Relaxed surfaces of PtNi8S36Ga18 (C2/m)

Miller indices refer to the conventional cell with roughly a = 18.9 Å, b = 10.8 Å, c = 12.0 Å, beta = 89.0°. A slab's termination, or an adsorbate's site, needn't be the most stable one. Unless it was free, the lattice is the bulk crystal's, which may come from another functional.

A (001) slab (36 Ga, 16 Ni, 2 Pt and 72 S atoms), relaxed in r2SCAN+rVV10:
126
Lattice="10.8174 0 0 0 18.8933 0 0 0 23.3338" pbc="T T F"
S 0 3.983 7.095
S 5.409 13.43 7.095
S 1.798 0.711 7.236
S 5.409 0.706 7.24
S 9.02 0.711 7.236
S 0 10.152 7.24
S 3.611 10.157 7.236
S 7.206 10.157 7.236
S 3.607 3.854 7.255
S 7.211 3.854 7.255
S 1.833 7.043 7.291
S 5.409 7 7.288
S 8.985 7.043 7.291
S 1.802 13.301 7.255
S 9.015 13.301 7.255
S 0 16.446 7.288
S 3.576 16.49 7.291
S 7.242 16.49 7.291
Ga 0 1.891 8.146
Ga 5.409 11.338 8.146
Ga 3.603 1.754 8.268
Ga 7.215 1.754 8.268
Ga 1.79 4.918 8.258
Ga 5.409 4.893 8.3
Ga 9.027 4.918 8.258
Ga 0 8.071 8.279
Ga 3.638 8.092 8.319
Ga 7.179 8.092 8.319
Ga 1.806 11.2 8.268
Ga 9.011 11.2 8.268
Ga 0 14.34 8.3
Ga 3.618 14.365 8.258
Ga 7.199 14.365 8.258
Ga 1.77 17.539 8.319
Ga 5.409 17.518 8.279
Ga 9.047 17.539 8.319
S 0 1.955 10.307
S 5.409 11.402 10.307
S 3.588 1.695 10.464
S 7.229 1.695 10.464
S 5.409 4.819 10.497
S 1.817 4.896 10.462
S 9.001 4.896 10.462
S 0 8.011 10.477
S 3.64 7.954 10.544
S 7.178 7.954 10.544
S 1.821 11.141 10.464
S 8.997 11.141 10.464
S 0 14.265 10.497
S 3.592 14.342 10.462
S 7.225 14.342 10.462
S 1.769 17.401 10.544
S 9.048 17.401 10.544
S 5.409 17.458 10.477
Ni 1.777 2.804 11.608
Ni 9.04 2.804 11.608
Ni 3.631 12.251 11.608
Ni 7.186 12.251 11.608
Ni 5.409 2.708 11.668
Ni 3.631 5.811 11.726
Ni 7.186 5.811 11.726
Ni 0 5.908 11.665
Ni 1.789 9.031 11.667
Pt 5.409 9.031 11.667
Ni 9.029 9.031 11.667
Ni 0 12.154 11.668
Ni 1.777 15.258 11.726
Ni 9.04 15.258 11.726
Ni 5.409 15.355 11.665
Pt 0 18.478 11.667
Ni 3.62 18.478 11.667
Ni 7.197 18.478 11.667
S 1.769 0.661 12.789
S 9.048 0.661 12.789
S 0 3.797 12.837
S 3.64 10.108 12.789
S 7.178 10.108 12.789
S 5.409 13.243 12.837
S 5.409 0.604 12.857
S 3.592 3.72 12.872
S 7.225 3.72 12.872
S 1.821 6.921 12.869
S 8.997 6.921 12.869
S 0 10.051 12.857
S 1.817 13.166 12.872
S 9.001 13.166 12.872
S 3.588 16.367 12.869
S 7.229 16.367 12.869
S 5.409 6.66 13.027
S 0 16.107 13.027
Ga 1.77 0.523 15.014
Ga 9.047 0.523 15.014
Ga 0 3.722 15.034
Ga 3.638 9.97 15.014
Ga 7.179 9.97 15.014
Ga 5.409 13.169 15.034
Ga 5.409 0.544 15.055
Ga 3.618 3.698 15.075
Ga 7.199 3.698 15.075
Ga 1.806 6.862 15.066
Ga 9.011 6.862 15.066
Ga 0 9.991 15.055
Ga 1.79 13.144 15.075
Ga 9.027 13.144 15.075
Ga 3.603 16.308 15.066
Ga 7.215 16.308 15.066
Ga 5.409 6.724 15.187
Ga 0 16.171 15.187
S 0 1.616 16.046
S 3.576 1.572 16.043
S 7.242 1.572 16.043
S 1.833 11.019 16.043
S 8.985 11.019 16.043
S 5.409 11.062 16.046
S 1.802 4.761 16.079
S 9.015 4.761 16.079
S 0 7.91 16.094
S 3.611 7.905 16.098
S 7.206 7.905 16.098
S 3.607 14.208 16.079
S 7.211 14.208 16.079
S 1.798 17.351 16.098
S 5.409 17.356 16.094
S 9.02 17.351 16.098
S 5.409 4.633 16.239
S 0 14.079 16.239
